Relaxed structures from a DFT study of Mo on Te's site beside a vacancy of Te across the layer in free-standing monolayer 2H-MoTe2

They can include metastable forms and reference structures, such as a clean host or a free molecule. Learned potentials proposed many of the starting structures, and made any amorphous part.

A slab (Mo37Te70, charge +2), relaxed in r2SCAN+rVV10:
107
Lattice="21.2375 0 0 -10.6187 18.3922 0 0 0 20" pbc="T T F"
Te 3.44 2.042 8.177
Te 10.619 2.049 8.191
Te 17.798 2.042 8.175
Te 7.049 2.053 8.191
Te 14.189 2.054 8.19
Te -1.717 5.026 8.176
Te 1.719 5.025 8.177
Te 5.287 5.096 8.19
Te 8.845 5.11 8.176
Te 12.393 5.11 8.176
Te 15.951 5.096 8.19
Te -3.532 8.145 8.189
Te 0.001 8.13 8.214
Te 3.533 8.144 8.19
Te 7.077 8.171 8.176
Te 10.619 8.175 8.173
Te 14.161 8.171 8.176
Te -5.313 11.238 8.191
Te -1.771 11.227 8.192
Te 1.772 11.227 8.191
Te 5.314 11.238 8.191
Te 8.852 11.244 8.176
Te 12.387 11.244 8.176
Te -7.101 14.327 8.19
Te -3.552 14.311 8.192
Te 0.001 14.306 8.199
Te 3.553 14.311 8.191
Te 7.103 14.327 8.19
Te 10.619 14.332 8.191
Te -5.348 17.394 8.214
Te -1.78 17.38 8.192
Te 1.781 17.379 8.191
Te 5.35 17.394 8.215
Te -8.895 17.458 8.176
Te 8.898 17.459 8.176
Mo 3.465 0.044 10.003
Mo 7.063 0.019 9.988
Mo 10.62 0.004 9.984
Mo 14.174 0.02 9.988
Mo 17.777 0.046 10.003
Mo -1.66 3.003 10.049
Mo 5.248 3.054 9.981
Mo 8.834 3.075 9.98
Mo 12.406 3.076 9.979
Mo 15.99 3.052 9.981
Mo 0.001 6.045 10.003
Mo -3.497 6.087 9.98
Mo 3.499 6.085 9.981
Mo 7.072 6.127 9.976
Mo 10.619 6.133 9.973
Mo 14.165 6.127 9.975
Mo -1.777 9.173 9.988
Mo 1.778 9.173 9.988
Mo 5.309 9.179 9.979
Mo 8.851 9.196 9.973
Mo 12.388 9.196 9.973
Mo 15.929 9.178 9.979
Mo 0.001 12.248 9.986
Mo -3.542 12.26 9.984
Mo 3.543 12.261 9.984
Mo 7.096 12.272 9.979
Mo 10.619 12.269 9.976
Mo 14.143 12.272 9.98
Mo -5.333 15.333 9.988
Mo -1.781 15.335 9.987
Mo 1.783 15.335 9.986
Mo 5.334 15.331 9.988
Mo -8.867 15.387 9.981
Mo 8.868 15.388 9.981
Mo 0.002 0.128 10.051
Mo 1.659 3.001 10.051
Mo -0.002 2.044 11.51
Te 3.465 2.053 11.826
Te 7.055 2.059 11.779
Te 10.62 2.054 11.77
Te 14.183 2.06 11.779
Te 17.773 2.053 11.826
Te -1.74 5.042 11.825
Te 1.741 5.041 11.826
Te 5.299 5.103 11.769
Te 8.848 5.115 11.774
Te 12.39 5.115 11.775
Te 15.94 5.103 11.767
Te -3.54 8.147 11.779
Te 0 8.148 11.771
Te 3.541 8.147 11.779
Te 7.083 8.171 11.774
Te 10.619 8.175 11.771
Te 14.155 8.171 11.774
Te -5.317 11.235 11.77
Te -1.774 11.23 11.781
Te 1.775 11.23 11.781
Te 5.319 11.236 11.77
Te 8.855 11.239 11.775
Te 12.384 11.239 11.774
Te -7.104 14.319 11.779
Te -3.551 14.307 11.781
Te 0.001 14.306 11.774
Te 3.552 14.307 11.782
Te 7.105 14.319 11.779
Te 10.619 14.318 11.768
Te -8.892 17.43 11.826
Te -5.333 17.385 11.772
Te -1.776 17.381 11.782
Te 1.778 17.381 11.782
Te 5.334 17.385 11.769
Te 8.894 17.431 11.827

A slab (Mo37Te70), relaxed in r2SCAN+rVV10:
107
Lattice="21.2375 0 0 -10.6187 18.3922 0 0 0 20" pbc="T T F"
Te 17.714 1.945 8.131
Te 8.773 17.436 8.132
Te 10.622 2.039 8.21
Te 14.168 2.027 8.214
Te 3.485 2.076 8.187
Te 7.067 2.052 8.221
Te 1.77 5.044 8.191
Te 5.33 5.121 8.19
Te 8.877 5.117 8.196
Te 12.426 5.108 8.207
Te 15.996 5.067 8.232
Te 0.009 8.127 8.238
Te 3.54 8.16 8.223
Te 7.1 8.195 8.196
Te 10.651 8.193 8.202
Te 14.197 8.168 8.226
Te -5.314 11.236 8.247
Te 1.754 11.217 8.23
Te 5.307 11.245 8.211
Te 8.867 11.273 8.206
Te 12.402 11.275 8.225
Te -0.03 14.287 8.235
Te 3.511 14.289 8.218
Te 7.069 14.322 8.214
Te 10.616 14.385 8.231
Te -5.345 17.401 8.235
Te -1.796 17.368 8.229
Te 1.742 17.353 8.218
Te 5.277 17.352 8.23
Te -1.64 4.88 8.322
Te -3.499 8.088 8.259
Te -1.784 11.202 8.254
Te -3.578 14.31 8.252
Te -7.133 14.383 8.256
Te -8.982 17.598 8.319
Mo 7.057 0.008 10.023
Mo 3.567 0.115 10.045
Mo 15.965 3.013 10.002
Mo 5.29 3.104 9.996
Mo 8.857 3.078 9.997
Mo 12.398 3.064 10.002
Mo -3.464 6.02 10.041
Mo 0.113 6.096 10.048
Mo 3.564 6.094 9.998
Mo 7.106 6.146 9.985
Mo 10.648 6.142 9.992
Mo 14.199 6.11 10.01
Mo -1.748 9.141 10.044
Mo -5.279 9.169 10.032
Mo 1.766 9.172 10.026
Mo 5.325 9.196 9.998
Mo 8.874 9.216 9.992
Mo 12.412 9.21 10.007
Mo -0.009 12.242 10.031
Mo 3.53 12.248 10.013
Mo -7.087 12.301 10.03
Mo -3.552 12.254 10.038
Mo 7.083 12.271 10.001
Mo 10.622 12.307 10.008
Mo -1.79 15.328 10.03
Mo 1.746 15.313 10.02
Mo 5.282 15.305 10.012
Mo -8.906 15.448 10.038
Mo -5.346 15.373 10.041
Mo 8.822 15.386 10.001
Mo -0.017 18.39 10.012
Mo 3.507 18.379 10.012
Mo 7.056 18.38 10.025
Mo 20.936 0.202 10.063
Mo 19.488 2.703 10.063
Mo 1.756 3.054 10.074
Mo 0.037 2.069 11.529
Te 14.159 2.035 11.797
Te 7.073 2.075 11.79
Te 10.618 2.052 11.795
Te -1.622 4.871 11.802
Te 5.352 5.132 11.794
Te 8.874 5.125 11.784
Te 12.409 5.109 11.793
Te 15.964 5.056 11.803
Te -3.509 8.089 11.822
Te 0.025 8.14 11.845
Te 3.564 8.153 11.791
Te 7.106 8.187 11.784
Te 10.638 8.186 11.789
Te 14.175 8.16 11.805
Te -5.321 11.233 11.82
Te -1.778 11.21 11.823
Te 1.771 11.221 11.816
Te 5.317 11.236 11.796
Te 8.86 11.258 11.792
Te 12.385 11.262 11.804
Te -3.569 14.313 11.821
Te -0.021 14.293 11.82
Te 3.517 14.286 11.812
Te 7.072 14.31 11.796
Te -7.137 14.375 11.82
Te 10.592 14.364 11.801
Te 5.263 17.343 11.804
Te -5.326 17.408 11.841
Te -1.786 17.381 11.815
Te 1.742 17.361 11.812
Te -8.98 17.618 11.799
Te 17.688 1.977 11.869
Te 3.535 2.105 11.854
Te 1.822 5.071 11.855
Te 8.788 17.396 11.867

A slab (Mo37Te70), relaxed in r2SCAN+rVV10:
107
Lattice="21.2375 0 0 -10.6187 18.3922 0 0 0 20" pbc="T T F"
Te 3.521 1.947 8.134
Te -8.773 17.437 8.132
Te 7.069 2.029 8.215
Te 10.614 2.041 8.213
Te 14.167 2.054 8.226
Te 17.746 2.078 8.19
Te -1.774 5.045 8.194
Te 5.242 5.069 8.235
Te 8.81 5.111 8.212
Te 12.357 5.12 8.202
Te 15.903 5.124 8.196
Te -0.01 8.126 8.241
Te -3.544 8.16 8.225
Te 7.04 8.17 8.232
Te 10.584 8.195 8.21
Te 14.133 8.196 8.202
Te -5.309 11.245 8.214
Te -1.755 11.217 8.231
Te 8.833 11.277 8.232
Te 12.368 11.274 8.211
Te -7.071 14.322 8.215
Te -3.511 14.288 8.217
Te 0.031 14.287 8.235
Te 10.619 14.387 8.235
Te -5.277 17.352 8.228
Te -1.741 17.354 8.218
Te 1.796 17.369 8.231
Te 5.343 17.403 8.239
Te 1.64 4.882 8.321
Te 3.499 8.09 8.261
Te 1.784 11.203 8.255
Te 5.314 11.238 8.252
Te 3.579 14.312 8.256
Te 7.134 14.386 8.262
Te 8.979 17.605 8.325
Mo 10.634 -0.001 10.014
Mo 14.178 0.009 10.027
Mo 17.665 0.12 10.05
Mo 5.272 3.014 10.003
Mo 8.838 3.065 10.005
Mo 12.378 3.08 10.002
Mo 15.945 3.107 10.001
Mo 3.462 6.02 10.042
Mo -0.111 6.093 10.049
Mo 7.037 6.112 10.015
Mo 10.587 6.144 9.999
Mo 14.129 6.148 9.992
Mo 17.671 6.096 10.002
Mo 1.747 9.141 10.045
Mo -1.769 9.172 10.027
Mo 5.278 9.171 10.036
Mo 8.823 9.212 10.014
Mo 12.361 9.219 9.999
Mo 15.911 9.197 10.003
Mo -3.531 12.248 10.014
Mo 0.009 12.242 10.031
Mo -7.084 12.272 10.005
Mo 3.551 12.254 10.041
Mo 7.086 12.304 10.036
Mo 10.615 12.31 10.014
Mo -5.281 15.306 10.011
Mo -1.747 15.313 10.019
Mo 1.789 15.329 10.032
Mo -8.823 15.387 10.002
Mo 5.345 15.376 10.045
Mo 8.906 15.453 10.043
Mo -7.055 18.379 10.024
Mo -3.507 18.379 10.011
Mo 0.302 0.208 10.064
Mo 1.745 2.706 10.064
Mo -1.763 3.053 10.077
Mo -0.041 2.069 11.532
Te 7.077 2.034 11.798
Te 10.616 2.051 11.798
Te 14.162 2.075 11.794
Te 1.622 4.871 11.805
Te 5.271 5.056 11.806
Te 8.825 5.109 11.798
Te 12.361 5.126 11.791
Te 15.883 5.135 11.8
Te -0.026 8.139 11.844
Te 3.506 8.09 11.824
Te -3.565 8.155 11.795
Te 7.059 8.161 11.811
Te 10.597 8.188 11.796
Te 14.129 8.19 11.79
Te -5.317 11.238 11.798
Te -1.772 11.221 11.817
Te 1.776 11.21 11.825
Te 5.319 11.235 11.825
Te 8.851 11.266 11.811
Te 12.377 11.262 11.798
Te -7.072 14.313 11.797
Te -3.518 14.287 11.812
Te 0.019 14.293 11.82
Te 3.568 14.314 11.824
Te 7.137 14.38 11.825
Te 10.646 14.368 11.806
Te -5.263 17.344 11.804
Te -1.743 17.36 11.812
Te 1.784 17.381 11.818
Te 5.324 17.41 11.847
Te 8.98 17.627 11.802
Te 3.548 1.977 11.868
Te 17.697 2.109 11.86
Te -1.823 5.072 11.858
Te -8.787 17.398 11.867

A slab (Mo37Te70, net moment 2 μB), relaxed in r2SCAN+rVV10:
107
Lattice="21.2375 0 0 -10.6187 18.3922 0 0 0 20" pbc="T T F"
Te 3.448 2.028 8.187
Te 7.049 2.045 8.198
Te 10.619 2.043 8.189
Te 14.189 2.045 8.195
Te 17.79 2.028 8.184
Te -1.709 5.039 8.184
Te 1.711 5.036 8.188
Te 5.278 5.091 8.193
Te 8.84 5.105 8.18
Te 12.397 5.105 8.179
Te 15.96 5.091 8.191
Te -3.525 8.149 8.195
Te 3.526 8.148 8.197
Te 0.001 8.16 8.206
Te 7.071 8.17 8.18
Te 10.619 8.176 8.175
Te 14.167 8.171 8.179
Te -5.308 11.242 8.189
Te -1.769 11.234 8.197
Te 1.77 11.233 8.197
Te 5.309 11.241 8.19
Te 8.849 11.251 8.18
Te 12.389 11.251 8.18
Te -7.094 14.332 8.197
Te -3.545 14.31 8.197
Te 0.001 14.306 8.199
Te 3.546 14.309 8.197
Te 7.096 14.332 8.197
Te 10.619 14.343 8.193
Te -5.322 17.379 8.207
Te -1.775 17.374 8.197
Te 1.776 17.374 8.196
Te 5.323 17.378 8.207
Te -8.88 17.459 8.188
Te 8.883 17.459 8.187
Mo 3.528 0.009 10.007
Mo 7.071 0.003 9.993
Mo 10.619 0.003 9.986
Mo 14.167 0.004 9.992
Mo 17.712 0.009 10.006
Mo 5.263 3.057 9.986
Mo 8.84 3.066 9.979
Mo 12.399 3.067 9.978
Mo 15.975 3.057 9.984
Mo -3.508 6.097 9.984
Mo 0 6.116 10.006
Mo 3.509 6.095 9.986
Mo 7.068 6.125 9.974
Mo 10.619 6.131 9.969
Mo 14.17 6.125 9.972
Mo -5.304 9.189 9.978
Mo -1.767 9.188 9.992
Mo 1.768 9.188 9.993
Mo 5.305 9.189 9.979
Mo 8.848 9.198 9.969
Mo 12.39 9.198 9.969
Mo -7.083 12.271 9.979
Mo -3.541 12.261 9.986
Mo 0.001 12.259 9.991
Mo 3.542 12.261 9.987
Mo 7.085 12.271 9.979
Mo 10.619 12.276 9.974
Mo -5.316 15.335 9.993
Mo -1.772 15.33 9.991
Mo 1.774 15.33 9.991
Mo 5.317 15.334 9.993
Mo -8.863 15.372 9.986
Mo 8.864 15.373 9.986
Mo 0 0.078 10.067
Mo -1.704 3.029 10.063
Mo 1.703 3.026 10.068
Mo -0.003 2.045 11.469
Te 3.489 2.035 11.825
Te 17.75 2.036 11.823
Te 7.06 2.055 11.775
Te 10.62 2.052 11.771
Te 14.179 2.055 11.774
Te -1.736 5.07 11.822
Te 1.736 5.07 11.824
Te 5.298 5.103 11.773
Te 8.846 5.112 11.766
Te 12.393 5.112 11.765
Te 15.941 5.103 11.769
Te -3.538 8.152 11.774
Te 0 8.175 11.791
Te 3.539 8.152 11.775
Te 7.08 8.171 11.766
Te 10.619 8.175 11.761
Te 14.159 8.171 11.765
Te -5.315 11.237 11.772
Te -1.773 11.237 11.783
Te 1.774 11.237 11.783
Te 5.316 11.237 11.772
Te 8.853 11.242 11.767
Te 12.385 11.242 11.766
Te -7.097 14.318 11.776
Te -3.543 14.304 11.783
Te 0.001 14.306 11.783
Te 3.545 14.304 11.783
Te 7.098 14.318 11.776
Te 10.619 14.32 11.772
Te -8.866 17.42 11.824
Te -5.308 17.371 11.793
Te -1.77 17.376 11.784
Te 1.772 17.376 11.783
Te 5.31 17.372 11.79
Te 8.867 17.42 11.825

A slab (Mo37Te70), relaxed in r2SCAN+rVV10:
107
Lattice="21.2375 0 0 -10.6187 18.3922 0 0 0 20" pbc="T T F"
Te 1.856 5.376 7.874
Te -0.019 8.247 8.042
Te 17.702 1.962 8.147
Te -1.666 4.827 8.116
Te 8.801 17.424 8.145
Te 10.616 2.033 8.195
Te 14.16 2.02 8.198
Te 15.944 5.045 8.159
Te 5.371 5.079 8.156
Te 8.872 5.11 8.218
Te 12.4 5.101 8.191
Te -3.526 8.108 8.162
Te 3.595 8.212 8.164
Te 7.107 8.19 8.215
Te 10.64 8.193 8.199
Te 14.165 8.17 8.19
Te -1.802 11.243 8.187
Te 1.764 11.25 8.181
Te -5.339 11.257 8.208
Te 5.326 11.264 8.193
Te 8.866 11.273 8.226
Te 12.387 11.283 8.234
Te -3.596 14.331 8.245
Te -0.039 14.308 8.2
Te 3.514 14.297 8.203
Te 7.079 14.322 8.221
Te 5.267 17.342 8.202
Te 1.733 17.357 8.208
Te 7.032 2.043 8.281
Te -7.149 14.397 8.289
Te 10.623 14.379 8.255
Te -5.394 17.428 8.279
Te -1.824 17.381 8.253
Te -8.964 17.578 8.397
Te 3.154 2.199 8.784
Mo 0.566 3.252 9.061
Mo 0.025 6.195 9.781
Mo 17.752 6.011 9.914
Mo 3.648 6.105 9.911
Mo -1.744 9.146 9.936
Mo 1.737 9.158 9.924
Mo 10.606 0.006 10.011
Mo 20.928 0.243 10.032
Mo 19.522 2.676 9.967
Mo 15.966 3.021 9.98
Mo 8.885 3.061 10.01
Mo 12.395 3.055 9.986
Mo 7.077 6.13 9.999
Mo 14.196 6.105 9.968
Mo 10.648 6.151 9.994
Mo -5.288 9.174 9.967
Mo 5.324 9.23 9.989
Mo 8.881 9.212 10.004
Mo 12.403 9.204 9.999
Mo -3.564 12.248 10
Mo 3.539 12.248 9.988
Mo -7.087 12.292 10.032
Mo -0.019 12.252 9.978
Mo 7.074 12.273 10.012
Mo 10.615 12.307 10.031
Mo -1.788 15.316 10.022
Mo 1.737 15.308 10
Mo 5.279 15.316 10.002
Mo 8.829 15.382 10.019
Mo 3.514 18.372 9.997
Mo 7.041 18.37 9.999
Mo 5.34 3.173 10.088
Mo -5.341 15.375 10.064
Mo 12.312 15.433 10.085
Mo -3.59 18.383 10.076
Mo -7.013 18.382 10.219
Mo 1.328 1.93 10.941
Te 1.711 4.699 11.215
Te -1.647 4.906 11.601
Te 15.994 5.076 11.744
Te -3.495 8.068 11.71
Te 0.008 8.074 11.721
Te 3.516 8.135 11.719
Te 1.752 11.188 11.747
Te 10.647 2.046 11.805
Te 14.172 2.035 11.777
Te 7.139 2.074 11.835
Te 8.876 5.126 11.784
Te 12.425 5.107 11.773
Te 5.314 5.179 11.844
Te 7.092 8.194 11.781
Te 10.645 8.183 11.8
Te 14.194 8.152 11.765
Te -5.309 11.206 11.792
Te -1.776 11.179 11.755
Te 5.299 11.243 11.804
Te 12.388 11.248 11.809
Te 8.848 11.254 11.807
Te -7.13 14.35 11.838
Te -3.553 14.276 11.812
Te -0.017 14.271 11.8
Te 3.51 14.281 11.791
Te 7.06 14.319 11.801
Te 10.571 14.351 11.839
Te 5.264 17.348 11.797
Te -1.765 17.361 11.819
Te 1.75 17.353 11.796
Te 17.719 1.975 11.854
Te 8.781 17.416 11.851
Te -9.041 17.601 11.883
Te -5.257 17.319 11.958
Te 3.813 1.985 12.126

A slab (Mo37Te70), relaxed in r2SCAN+rVV10:
107
Lattice="21.2375 0 0 -10.6187 18.3922 0 0 0 20" pbc="T T F"
Te 17.711 1.943 8.129
Te 8.776 17.438 8.14
Te 10.62 2.04 8.213
Te 14.165 2.027 8.215
Te 3.484 2.076 8.192
Te 7.066 2.053 8.226
Te 1.774 5.047 8.194
Te 5.332 5.122 8.197
Te 8.878 5.119 8.202
Te 12.425 5.109 8.211
Te 15.996 5.067 8.235
Te 0.01 8.128 8.241
Te 3.542 8.161 8.227
Te 7.102 8.195 8.203
Te 10.652 8.194 8.21
Te 14.196 8.168 8.232
Te 1.754 11.217 8.232
Te 5.307 11.244 8.215
Te 8.868 11.272 8.213
Te 12.402 11.275 8.232
Te -0.033 14.286 8.236
Te 3.509 14.288 8.219
Te 7.07 14.322 8.217
Te 10.616 14.383 8.237
Te -5.348 17.402 8.241
Te -1.799 17.368 8.231
Te 1.739 17.353 8.218
Te 5.276 17.35 8.23
Te -1.636 4.879 8.324
Te -3.499 8.086 8.263
Te -5.315 11.236 8.252
Te -1.785 11.202 8.257
Te -3.58 14.31 8.256
Te -7.134 14.382 8.262
Te -8.984 17.598 8.325
Mo 7.056 0.009 10.028
Mo 15.964 3.012 10.002
Mo 5.289 3.104 10.002
Mo 8.856 3.079 10.003
Mo 12.397 3.064 10.005
Mo -3.462 6.017 10.043
Mo 3.566 6.095 10.003
Mo 7.106 6.146 9.993
Mo 10.649 6.142 9.999
Mo 14.199 6.11 10.014
Mo -1.748 9.139 10.047
Mo -5.278 9.168 10.037
Mo 1.766 9.173 10.029
Mo 5.325 9.197 10.004
Mo 8.874 9.216 10
Mo 12.413 9.21 10.015
Mo -0.01 12.243 10.033
Mo 3.529 12.248 10.015
Mo -7.087 12.3 10.037
Mo -3.553 12.254 10.042
Mo 7.083 12.271 10.006
Mo 10.622 12.306 10.016
Mo -1.792 15.328 10.032
Mo 1.744 15.313 10.02
Mo 5.28 15.305 10.013
Mo -8.907 15.448 10.044
Mo -5.347 15.373 10.046
Mo 8.821 15.385 10.005
Mo -0.018 18.39 10.014
Mo 3.505 18.378 10.012
Mo 7.053 18.379 10.026
Mo 3.563 0.116 10.05
Mo 20.939 0.205 10.072
Mo 19.487 2.698 10.06
Mo 1.755 3.059 10.078
Mo 0.116 6.099 10.051
Mo 0.03 2.081 11.535
Te 14.158 2.033 11.798
Te 7.073 2.075 11.795
Te 10.618 2.05 11.799
Te -1.616 4.864 11.802
Te 5.352 5.133 11.801
Te 8.875 5.125 11.791
Te 12.411 5.107 11.798
Te 15.966 5.053 11.806
Te -3.507 8.086 11.825
Te 0.025 8.141 11.849
Te 3.564 8.155 11.796
Te 7.106 8.188 11.791
Te 10.639 8.186 11.797
Te 14.177 8.158 11.811
Te -5.32 11.232 11.825
Te -1.778 11.21 11.825
Te 1.77 11.222 11.819
Te 5.316 11.238 11.8
Te 8.859 11.259 11.799
Te 12.385 11.262 11.812
Te -3.569 14.313 11.825
Te -0.022 14.294 11.821
Te 3.515 14.287 11.813
Te 7.07 14.312 11.8
Te -7.137 14.375 11.826
Te 10.591 14.364 11.808
Te 5.26 17.343 11.805
Te -5.328 17.41 11.845
Te -1.787 17.381 11.818
Te 1.741 17.36 11.812
Te -8.98 17.616 11.807
Te 17.686 1.976 11.869
Te 3.533 2.106 11.86
Te 1.824 5.075 11.86
Te 8.785 17.397 11.871

A slab (Mo37Te70, charge +1, net moment 1 μB), relaxed in r2SCAN+rVV10:
107
Lattice="21.2375 0 0 -10.6187 18.3922 0 0 0 20" pbc="T T F"
Te -1.724 5.093 8.149
Te -8.836 17.423 8.146
Te 3.411 2.02 8.224
Te 7.037 2.047 8.22
Te 10.614 2.049 8.215
Te 14.191 2.057 8.215
Te 17.804 2.063 8.213
Te 1.686 4.993 8.237
Te 5.261 5.081 8.224
Te 8.827 5.103 8.205
Te 12.385 5.108 8.198
Te 15.946 5.107 8.2
Te 3.521 8.133 8.223
Te -3.532 8.166 8.204
Te 0.006 8.154 8.229
Te 7.062 8.161 8.207
Te 10.607 8.171 8.196
Te 14.156 8.175 8.191
Te -5.306 11.243 8.201
Te -1.761 11.238 8.21
Te 1.779 11.233 8.219
Te 5.313 11.234 8.218
Te 8.845 11.242 8.201
Te 12.386 11.242 8.192
Te -7.083 14.318 8.205
Te -3.535 14.311 8.209
Te 0.013 14.311 8.22
Te 3.562 14.315 8.221
Te 7.11 14.332 8.218
Te 10.627 14.328 8.203
Te -5.323 17.385 8.229
Te -1.769 17.379 8.217
Te 1.789 17.383 8.219
Te 5.344 17.39 8.225
Te 8.928 17.467 8.226
Mo 7.073 0.008 10.014
Mo 10.626 0.006 10.009
Mo 14.188 0.017 10.012
Mo 17.745 0.035 10.015
Mo 0.122 0.088 10.05
Mo 5.238 3.04 10.013
Mo -1.66 3.117 10.044
Mo 8.827 3.068 10.006
Mo 12.4 3.073 10.001
Mo 15.983 3.078 9.999
Mo -3.511 6.107 9.987
Mo -0.031 6.091 10.024
Mo 3.483 6.077 10.016
Mo 7.054 6.117 10.005
Mo 10.609 6.129 9.994
Mo 14.161 6.133 9.989
Mo -1.771 9.19 10.005
Mo 1.772 9.183 10.016
Mo 5.299 9.176 10.008
Mo 8.841 9.192 9.995
Mo 12.383 9.195 9.987
Mo 15.925 9.191 9.991
Mo -3.536 12.263 10
Mo 0.007 12.259 10.01
Mo 3.549 12.264 10.011
Mo 7.092 12.272 10.004
Mo 10.622 12.268 9.991
Mo 14.152 12.264 9.992
Mo -5.313 15.327 10.004
Mo -1.767 15.332 10.009
Mo 1.789 15.338 10.012
Mo 5.34 15.346 10.014
Mo -8.853 15.369 9.989
Mo 8.889 15.376 10.003
Mo -7.127 18.389 10.025
Mo 1.606 2.946 10.105
Mo -0.102 1.993 11.516
Te 3.452 2.023 11.847
Te 7.048 2.05 11.804
Te 10.619 2.055 11.795
Te 14.19 2.067 11.795
Te 17.787 2.069 11.817
Te 1.703 5.028 11.841
Te -1.761 5.094 11.849
Te 5.278 5.089 11.799
Te 8.837 5.11 11.796
Te 12.388 5.117 11.789
Te 15.935 5.121 11.784
Te 3.528 8.141 11.806
Te -3.545 8.162 11.786
Te -0.005 8.17 11.802
Te 7.074 8.164 11.797
Te 10.614 8.173 11.787
Te 14.153 8.176 11.785
Te -5.314 11.238 11.786
Te -1.771 11.239 11.8
Te 1.778 11.238 11.806
Te 5.32 11.235 11.797
Te 8.856 11.239 11.791
Te 12.386 11.238 11.786
Te -7.091 14.308 11.787
Te -3.539 14.304 11.8
Te 0.01 14.31 11.801
Te 3.562 14.313 11.804
Te 7.118 14.327 11.797
Te 10.634 14.312 11.785
Te -5.311 17.367 11.8
Te -1.765 17.377 11.805
Te 1.787 17.386 11.804
Te 5.34 17.39 11.806
Te 8.922 17.453 11.814
Te -8.852 17.388 11.854

A slab (Mo37Te70, charge +1, net moment 1 μB), relaxed in r2SCAN+rVV10:
107
Lattice="21.2375 0 0 -10.6187 18.3922 0 0 0 20" pbc="T T F"
Te 3.503 2.009 8.148
Te 17.731 2.008 8.146
Te 7.067 2.042 8.205
Te 10.618 2.04 8.201
Te 14.168 2.041 8.205
Te -1.731 4.998 8.223
Te 1.729 5.002 8.22
Te 5.295 5.093 8.201
Te 8.847 5.111 8.191
Te 12.389 5.111 8.191
Te 15.941 5.093 8.203
Te -3.534 8.136 8.217
Te -0.001 8.134 8.226
Te 3.532 8.138 8.217
Te 7.077 8.178 8.199
Te 10.618 8.187 8.195
Te 14.159 8.178 8.199
Te -5.318 11.241 8.217
Te -1.773 11.215 8.22
Te 1.77 11.216 8.22
Te 5.315 11.241 8.216
Te 8.852 11.263 8.205
Te 12.383 11.263 8.205
Te -7.106 14.343 8.222
Te -3.55 14.3 8.218
Te -0.002 14.291 8.22
Te 3.546 14.3 8.218
Te 7.103 14.343 8.221
Te 10.617 14.363 8.224
Te -5.331 17.376 8.23
Te -1.776 17.364 8.21
Te 1.772 17.364 8.209
Te 5.327 17.376 8.23
Te -8.905 17.501 8.236
Te 8.898 17.5 8.232
Mo 3.519 0.047 10.026
Mo 7.075 0.004 10.005
Mo 14.159 0.004 10.005
Mo 17.716 0.046 10.026
Mo 1.76 2.933 10.047
Mo 19.474 2.926 10.047
Mo 15.962 3.05 9.989
Mo 5.273 3.051 9.989
Mo 8.844 3.071 9.991
Mo 12.391 3.071 9.992
Mo 0 6.072 10.017
Mo 3.52 6.075 10.001
Mo 7.077 6.127 9.989
Mo 10.618 6.137 9.987
Mo 14.159 6.127 9.99
Mo 17.717 6.074 10.003
Mo -1.77 9.16 10.014
Mo 1.767 9.161 10.014
Mo 5.307 9.182 10.002
Mo 8.849 9.207 9.993
Mo 12.386 9.207 9.994
Mo 15.929 9.181 10.002
Mo -0.001 12.24 10.012
Mo -3.543 12.252 10.01
Mo 3.54 12.252 10.01
Mo 7.091 12.281 10.006
Mo 10.618 12.291 10.004
Mo 14.144 12.282 10.006
Mo -5.322 15.33 10.015
Mo -1.776 15.323 10.009
Mo 1.773 15.323 10.009
Mo 5.318 15.329 10.015
Mo -8.866 15.404 10.016
Mo 8.863 15.404 10.015
Mo -0.002 18.389 10
Mo -0.007 0.208 10.111
Mo -0.001 2.169 11.517
Te 10.617 2.048 11.786
Te 7.071 2.054 11.787
Te 14.164 2.053 11.787
Te -1.741 5.009 11.817
Te 1.741 5.013 11.817
Te 5.314 5.095 11.785
Te 8.851 5.114 11.785
Te 12.385 5.114 11.785
Te 15.922 5.094 11.786
Te -3.543 8.132 11.797
Te -0.001 8.138 11.808
Te 3.542 8.134 11.796
Te 7.084 8.171 11.789
Te 10.618 8.18 11.786
Te 14.151 8.171 11.79
Te -5.321 11.234 11.795
Te -1.775 11.217 11.804
Te 1.773 11.217 11.804
Te 5.318 11.235 11.795
Te 8.854 11.251 11.796
Te 12.381 11.251 11.796
Te -7.103 14.331 11.805
Te -3.545 14.298 11.806
Te -0.002 14.294 11.8
Te 3.542 14.298 11.806
Te 7.1 14.33 11.805
Te 10.617 14.344 11.799
Te -5.31 17.376 11.801
Te -1.771 17.371 11.8
Te 1.767 17.371 11.8
Te 5.306 17.375 11.801
Te -8.882 17.465 11.845
Te 8.877 17.462 11.848
Te 3.523 2.042 11.852
Te 17.711 2.04 11.854
